Crystal record: Nb2Pd2GeSi (Pmc21)

Nb2Pd2GeSi was derived from Ta2Ni2GeSi (Pmc21; itself a constructed crystal) by replacing Ni by Pd, then replacing Ta by Nb.

How was it computed?
Structure relaxed by r2SCAN in a DFT program. Relaxed separately: the hybrid HSE06 and PBEsol.

Computing times, on virtual CPUs of a shared AMD EPYC server
Method | k-points | One run
r2SCAN | 8×4×5 | 2.3 min on 1 CPU
PBEsol | 8×4×5 | 78 s on 1 CPU
r2SCAN+D3(BJ)-ATM | 8×4×5 | 4.7 min on 2 CPUs
HSEsol | 8×4×5 | 1.8 min on 6 CPUs
HSE06 | 8×4×5 | 1.9 min on 6 CPUs
One run is the wall time to compute the 12-atom cell from scratch, at fixed geometry with those k-points, plus any analysis of its bands, orbitals and charges, which differs between methods.

HSE06 tends to make a metal's bands too wide and its moments too large, so a GGA is often nearer to measurement. The density of states is a broadened average over interpolated bands, and can be 20% or more from the value at the Fermi level itself.

Where are the atoms?
The crystal is orthorhombic (Pmc21). Its primitive cell in extended XYZ format, in Å:
12
Lattice="3.7708 0 0 0 7.5515 0 0 0 6.5173" pbc="T T T"
Si 1.885 0.902 4.668
Si 1.885 6.649 1.409
Pd 0 2.29 4.139
Pd 0 5.261 0.881
Pd 1.885 1.348 2.209
Pd 1.885 6.203 5.468
Ge 0 2.904 1.659
Ge 0 4.648 4.917
Nb 0 0.658 0.084
Nb 0 6.894 3.342
Nb 1.885 3.09 6.235
Nb 1.885 4.462 2.976

What is known of its stability?
At 0 K, PBEsol finds no imaginary vibration at the zone centre.

What does the calculation predict?
Formation energy (eV/atom): r2SCAN gives −0.624, HSE06 gives −0.735, PBEsol gives −0.669
Volume per atom (Å³): r2SCAN gives 15.47, HSE06 gives 15.32, PBEsol gives 15.19
Bulk modulus (GPa): r2SCAN gives 197, PBEsol gives 205
Density of states within 0.4 eV of E_F (states/eV per atom): r2SCAN gives 0.53, HSE06 gives 0.42, PBEsol gives 0.58
Shear modulus (GPa): r2SCAN gives 78, PBEsol gives 81
Debye temperature from elasticity (K): r2SCAN gives 395, PBEsol gives 401

It has no band gap in r2SCAN, and the states at the Fermi level are mainly Nb d and Pd d. It has none in HSEsol or HSE06 either.